Relaxed surfaces of La27WPt17 (P1)

Miller indices refer to the conventional cell with roughly a = 9.1 Å, b = 9.1 Å, c = 17.4 Å, alpha = 90.0°, beta = 90.0°, gamma = 60.0°. A slab's termination, or an adsorbate's site, needn't be the most stable one. Unless it was free, the lattice is the bulk crystal's, which may come from another functional.

A (011) slab (54 La, 34 Pt and 2 W atoms), relaxed in r2SCAN with the first 36 atoms held:
90
Lattice="9.1022 0 0 4.6422 19.1115 0 0 0 29.0063" pbc="T T F"
La 7.851 2.317 11.944
Pt 12.028 18.369 12.048
Pt 2.88 5.626 12.112
La 3.31 8.699 12.071
Pt 7.425 11.97 12.11
La 7.882 15.119 12.055
La 9.108 6.457 12.343
La 4.546 12.872 12.331
La 9.122 19.102 12.256
La 5.751 18.433 13.201
La 5.628 5.721 13.25
La 10.173 12.119 13.274
La 2.335 3.1 13.712
La 11.524 15.858 13.705
Pt 5.481 2.747 13.753
La 6.876 9.447 13.764
Pt 10.065 9.141 13.874
Pt 5.556 15.496 13.953
Pt 3.47 0.568 15.053
Pt 8.14 6.965 15.15
La 6.745 0.26 15.202
Pt 3.581 13.346 15.155
La 2.24 6.657 15.266
La 6.755 13.004 15.28
La 8.025 3.904 15.712
La 3.487 10.375 15.753
La 8.045 16.762 15.773
La 4.606 3.198 16.634
La 9.114 9.644 16.698
La 4.565 16.031 16.716
Pt 1.717 4.138 16.85
La 5.797 7.426 16.948
Pt 6.23 10.504 16.927
Pt 10.802 16.823 16.881
La 1.175 1 16.97
La 10.356 13.793 16.987
La 6.758 15.907 8.043
La 6.705 3.148 8.104
La 11.288 9.53 8.142
Pt 12.942 16.422 8.065
Pt 3.878 3.706 8.16
Pt 8.46 10.132 8.197
La 3.594 0.681 8.538
La 8.153 7.21 8.614
La 3.61 13.583 8.611
La 4.683 19.077 9.285
La 4.559 6.357 9.399
La 9.108 12.791 9.414
La 1.283 4.131 9.693
La 5.847 10.496 9.742
La 10.416 16.804 9.713
Pt 6.264 0.891 9.836
Pt 10.796 7.262 9.878
Pt 6.246 13.569 9.867
Pt 7.315 4.894 10.301
Pt 2.77 11.267 10.341
W 7.276 17.65 10.352
La 4.506 3.226 10.938
La 4.745 16.128 10.883
La 9.122 9.685 11.007
Pt 1.879 1.547 11.06
Pt 6.477 7.913 11.122
Pt 11.075 14.267 11.131
W 7.149 1.8 17.841
Pt 2.63 8.178 17.896
Pt 7.18 14.541 17.928
La 4.646 0.134 18.01
La 9.04 6.338 17.985
La 4.535 12.805 18.052
Pt 6.328 4.823 18.613
Pt 10.877 11.201 18.723
Pt 6.419 17.542 18.678
Pt 2.835 2.514 19.074
Pt 7.409 8.86 19.135
Pt 11.959 15.217 19.15
La 3.249 5.599 19.24
La 7.803 11.992 19.326
La 12.408 18.401 19.359
La 9.047 3.217 19.593
La 4.53 9.726 19.634
La 9.084 16.135 19.62
La 5.578 2.493 20.361
La 10.046 8.842 20.391
La 5.485 15.3 20.437
La 2.368 0.238 20.829
Pt 9.703 5.942 20.774
La 6.87 6.588 20.824
Pt 5.186 12.381 20.865
La 11.457 12.958 20.906
Pt 9.758 18.688 20.928

A (011) slab (54 La, 34 Pt and 2 W atoms), relaxed in r2SCAN with the first 33 atoms held:
90
Lattice="9.1022 0 0 4.6422 19.1115 0 0 0 30.0272" pbc="T T F"
Pt 6.447 4.808 12.246
Pt 11.012 11.184 12.313
Pt 6.505 17.542 12.317
La 3.292 5.558 13.044
Pt 2.827 2.499 13.148
Pt 7.423 8.867 13.212
La 7.853 11.94 13.171
Pt 11.968 15.212 13.21
La 12.425 18.361 13.155
La 9.023 3.232 13.356
La 4.548 9.698 13.443
La 9.089 16.113 13.431
La 5.652 2.563 14.301
La 10.171 8.962 14.35
La 5.613 15.36 14.374
La 6.877 6.342 14.812
La 6.965 19.099 14.805
Pt 10.024 5.988 14.853
La 11.419 12.689 14.864
Pt 5.506 12.382 14.974
Pt 10.099 18.737 15.053
Pt 8.013 3.81 16.153
Pt 3.581 10.206 16.25
La 2.185 3.501 16.302
Pt 8.124 16.588 16.255
La 6.783 9.898 16.366
La 11.298 16.245 16.38
La 3.465 7.146 16.812
La 7.946 0.892 16.873
La 8.03 13.616 16.853
La 9.149 6.439 17.733
La 4.466 0.161 17.816
La 4.554 12.886 17.798
Pt 5.918 15.428 8.16
La 6.632 0.032 9.095
Pt 3.73 0.58 9.196
La 2.152 6.434 9.221
La 6.81 12.969 9.183
Pt 8.416 6.979 9.289
Pt 3.925 13.445 9.3
La 8.007 16.749 9.582
La 8.126 3.937 9.677
La 3.589 10.551 9.712
La 4.601 3.215 10.426
La 9.097 9.633 10.527
La 4.516 16.149 10.483
La 1.208 0.965 10.835
La 5.835 7.411 10.827
Pt 1.714 4.154 10.928
La 10.46 13.741 10.871
Pt 10.747 16.826 10.943
Pt 6.223 10.543 10.974
W 7.174 1.756 11.446
Pt 2.759 8.168 11.411
Pt 7.396 14.481 11.609
La 4.636 0.209 11.945
La 9.068 6.477 12.048
La 4.625 12.949 12.096
Pt 1.579 0.952 18.021
Pt 6.261 7.369 17.974
La 5.707 4.235 18.068
La 10.297 10.67 18.079
Pt 10.752 13.759 18.051
La 5.732 17.029 18.069
W 2.596 4.987 18.954
Pt 7.169 11.423 18.998
Pt 11.719 17.785 19.016
La 9.193 3.374 19.124
La 4.471 9.586 19.084
La 9.022 16.06 19.15
Pt 10.872 8.091 19.694
Pt 6.322 1.693 19.785
Pt 6.289 14.457 19.816
Pt 7.414 5.727 20.202
Pt 11.936 12.108 20.244
Pt 7.368 18.482 20.265
La 3.208 2.51 20.421
La 7.777 8.84 20.351
La 12.308 15.24 20.434
La 8.944 0.263 20.648
La 4.506 6.477 20.705
La 9.056 12.98 20.752
La 10.192 5.808 21.382
La 5.473 12.099 21.49
La 10.013 18.546 21.539
La 6.783 3.533 21.851
Pt 5.14 9.207 21.887
La 11.409 9.842 21.937
Pt 9.684 15.634 21.963
La 6.847 16.228 22

A (101) slab (54 La, 34 Pt and 2 W atoms), relaxed in r2SCAN with the first 36 atoms held:
90
Lattice="9.1358 0 0 -4.4796 19.2036 0 0 0 28.7827" pbc="T T F"
La 5.853 4.016 11.883
La 1.305 10.41 11.916
W 1.615 0.701 11.996
Pt 6.271 7.133 11.997
Pt 1.729 13.508 12.013
La -3.294 16.855 11.996
La 0.008 6.246 12.16
La 4.619 12.673 12.214
La -0.045 19.114 12.253
La 3.488 7.002 13.115
La 7.989 0.541 13.175
La -1.02 13.354 13.157
La 2.245 3.209 13.582
La 6.842 9.653 13.613
Pt 3.644 9.976 13.721
La 2.21 15.984 13.666
Pt 8.123 3.591 13.754
Pt -0.92 16.306 13.791
Pt 0.945 5.748 14.992
Pt 5.571 12.118 15.005
Pt 0.975 18.486 15.009
La 6.91 6.066 15.094
La 2.353 12.435 15.119
La -2.208 18.903 15.113
La 5.625 2.263 15.635
La 1.086 8.751 15.591
La -3.465 15.092 15.622
La 0 3.046 16.5
La 4.592 9.439 16.536
Pt -1.67 8.586 16.738
La 0.012 15.834 16.653
Pt 2.875 2.192 16.755
La 3.285 5.292 16.793
La -1.263 11.688 16.843
Pt 2.881 14.948 16.769
La 3.316 18.06 16.92
Pt 0.621 2.618 8.012
La 2.418 9.606 8.016
La -2.119 15.977 8.03
La 6.967 3.177 8.085
Pt 5.25 9.038 8.057
Pt 0.727 15.402 8.087
La 0.942 5.478 8.512
La 5.556 11.965 8.482
La 1.024 18.325 8.548
La 4.586 6.38 9.252
La 0.05 12.75 9.276
La 4.64 19.177 9.415
La -1.271 8.641 9.588
La 3.197 2.233 9.696
Pt 7.436 5.498 9.736
La 3.299 15.023 9.652
Pt 2.92 11.878 9.76
Pt -1.637 18.232 9.785
Pt 6.275 1.444 10.241
Pt 1.801 7.845 10.176
Pt -2.706 14.217 10.209
La 4.61 9.461 10.871
La -0.004 15.85 10.9
La 0.036 2.96 10.959
Pt 2.69 4.886 10.976
Pt -1.887 11.204 10.98
Pt 2.609 17.553 11.028
Pt 6.461 4.51 17.726
Pt -2.704 17.28 17.746
La -0.006 6.285 17.842
Pt 1.943 10.917 17.773
La 4.562 12.716 17.89
La 0.087 18.944 17.919
Pt 7.307 1.539 18.488
Pt 2.771 7.858 18.523
Pt -1.821 14.205 18.56
W 1.779 16.541 18.914
Pt 1.666 3.843 18.961
Pt 6.266 10.196 18.99
La 1.262 0.665 19.079
La 5.86 7.06 19.129
La 1.3 13.462 19.261
La 4.528 2.919 19.42
La 0.013 9.355 19.466
La 4.507 15.812 19.62
La 8.149 3.764 20.213
La 3.623 10.14 20.243
La -0.876 16.532 20.272
Pt 3.781 0.331 20.665
La 2.173 6.091 20.699
Pt -0.661 6.688 20.658
La -2.387 12.444 20.739
Pt 3.947 13.03 20.724
La 2.217 18.862 20.661

A (11-1) slab (54 La, 34 Pt and 2 W atoms), relaxed in r2SCAN with the first 36 atoms held:
90
Lattice="9.1439 0 0 -4.3931 19.1293 0 0 0 28.7663" pbc="T T F"
La 1.335 11.92 11.913
La -3.09 18.32 11.895
Pt 6.315 2.473 11.997
La 5.899 5.566 11.957
Pt 1.7 8.798 11.952
Pt -2.658 15.286 12.017
La 0.058 3.338 12.225
La 4.575 9.762 12.225
La 0.211 16.078 12.216
La -1.065 8.951 13.138
La 3.562 2.63 13.159
La 3.69 15.333 13.176
La 2.283 6.344 13.612
La -2.31 12.736 13.633
La 2.449 19.076 13.604
W 3.71 12.346 13.708
Pt -0.763 18.767 13.737
Pt -0.906 6.003 13.753
Pt 1.04 3.84 15.02
Pt 5.609 10.189 15.013
Pt 1.151 16.61 15.025
La 6.981 3.5 15.147
La 2.392 9.934 15.095
La -2.011 16.244 15.143
La 1.138 0.838 15.604
La 5.729 7.198 15.614
La 1.234 13.614 15.557
La 4.643 12.908 16.439
La 4.63 0.093 16.541
La 0.091 6.524 16.551
Pt 7.514 0.976 16.741
Pt -1.58 13.681 16.655
La 3.388 4.288 16.815
Pt 2.974 7.371 16.764
La -1.176 10.632 16.847
La 3.442 17.001 16.875
La 2.417 0.015 8.016
La 7.006 6.38 8.009
La 2.544 12.789 8.011
Pt 5.249 0.608 8.064
Pt 0.708 6.95 8.051
Pt 5.371 13.343 8.084
La 0.994 4.046 8.481
La 5.631 10.454 8.533
La 1.153 16.81 8.476
La 0.121 9.625 9.217
La 4.621 3.273 9.271
La 4.773 15.973 9.295
La 7.874 0.988 9.587
La 3.338 7.338 9.61
La -1.208 13.702 9.649
Pt 2.948 10.448 9.651
Pt -1.488 16.874 9.737
Pt 7.498 4.111 9.756
Pt 1.846 1.775 10.202
Pt 6.44 8.111 10.217
Pt 1.908 14.54 10.168
La 4.599 0.188 10.875
La 0.032 6.544 10.857
Pt 2.689 4.78 10.991
Pt -1.823 11.092 10.962
La 4.604 12.906 10.995
Pt 2.822 17.555 10.955
Pt -2.55 17.809 17.683
Pt 6.594 5.03 17.78
La 4.641 9.663 17.82
Pt 1.977 11.423 17.804
La 0.105 3.251 17.866
La 0.174 15.98 17.963
Pt 2.784 1.65 18.506
Pt 2.899 14.421 18.458
Pt -1.702 8.06 18.555
Pt 6.306 12.077 18.935
Pt 1.787 5.698 19.002
Pt 1.897 18.545 18.96
La 5.921 2.453 19.14
La 1.39 8.857 19.152
La -3.095 15.234 19.171
La 9.109 0.142 19.524
La 4.661 6.572 19.483
La 0.018 13.066 19.596
La 3.658 12.16 20.189
La -0.851 5.758 20.257
La -0.816 18.296 20.267
Pt -0.584 2.828 20.655
La 2.266 3.384 20.694
Pt 3.984 9.243 20.66
La 6.797 9.825 20.701
W -0.53 15.577 20.827
La 2.085 16.14 20.844

A (010) slab (54 La, 34 Pt and 2 W atoms), relaxed in r2SCAN with the first 30 atoms held:
90
Lattice="9.1022 0 0 0.0993 17.4407 0 0 0 30.0732" pbc="T T F"
La 1.254 1.289 13.07
Pt 7.485 13.279 13.15
La 8.046 4.468 13.206
Pt 2.003 15.755 13.287
La 6.981 10.307 13.616
La 4.579 13.859 13.643
Pt 1.013 9.874 13.692
La 4.619 17.364 13.692
La 4.571 3.412 13.763
La 2.212 7.057 13.866
Pt 8.141 7.42 13.894
Pt 7.208 1.607 14.157
La 1.208 12.859 14.225
Pt 1.687 4.099 14.327
La 7.951 16.106 14.324
La 5.813 7.067 15.746
Pt 2.88 1.607 15.85
La 3.502 10.271 15.873
Pt 6.469 4.088 15.992
Pt 5.58 15.747 16.148
La 2.434 16.086 16.258
La 9.108 2.267 16.404
La 9.105 5.74 16.422
La 9.124 9.216 16.428
La 6.844 12.883 16.436
Pt 3.57 13.225 16.428
Pt 2.667 7.387 16.814
La 5.628 1.221 16.925
Pt 6.259 9.868 16.906
La 3.31 4.42 17.086
La 1.154 7.126 7.861
La 8.034 10.377 8.062
Pt 2.025 4.23 8.195
La 4.729 5.941 8.206
La 7.395 16.123 8.267
Pt 7.297 1.606 8.412
La 2.046 12.981 8.423
La 4.507 2.355 8.473
La 4.429 9.382 8.529
Pt 1.191 15.983 8.577
Pt 8.258 13.266 8.714
Pt 7.232 7.443 8.845
La 1.028 1.382 8.94
Pt 1.589 9.884 9.032
La 7.916 4.492 9.232
Pt 2.912 7.476 10.261
La 5.853 12.875 10.406
La 3.628 16.122 10.425
Pt 6.467 9.938 10.639
Pt 5.507 4.161 10.821
La 2.449 4.528 10.951
Pt 3.556 1.61 11.146
La 9.063 8.15 11.135
La 0.251 11.659 11.146
La 0.201 15.031 11.126
La 6.748 1.235 11.219
W 2.744 13.238 11.405
Pt 6.421 15.766 11.356
La 5.592 7.106 11.569
La 3.364 10.3 11.86
La 1.314 12.787 18.373
La 8.148 15.999 18.524
Pt 7.428 7.382 18.724
Pt 1.927 9.862 18.743
La 6.927 4.45 18.921
La 4.549 8.107 18.938
Pt 1.02 4.084 19.011
La 4.767 11.661 18.975
La 4.71 14.996 18.957
La 2.136 1.174 19.197
Pt 8.163 1.539 19.332
W 7.328 13.193 19.445
La 1.088 6.972 19.663
La 7.92 10.251 19.797
Pt 1.773 15.69 19.842
La 5.754 1.246 20.923
Pt 3.065 13.278 21.052
La 3.535 4.366 21.2
Pt 6.549 15.71 21.223
Pt 5.387 9.774 21.351
Pt 3.519 7.265 21.465
La 2.619 10.302 21.587
La 0.152 13.752 21.566
La 0.065 3.331 21.69
Pt 6.371 4.112 21.745
La 6.433 6.992 21.845
La 9.022 17.204 21.884
Pt 2.552 1.481 21.953
La 5.838 12.781 22.028
La 3.541 16.048 22.22
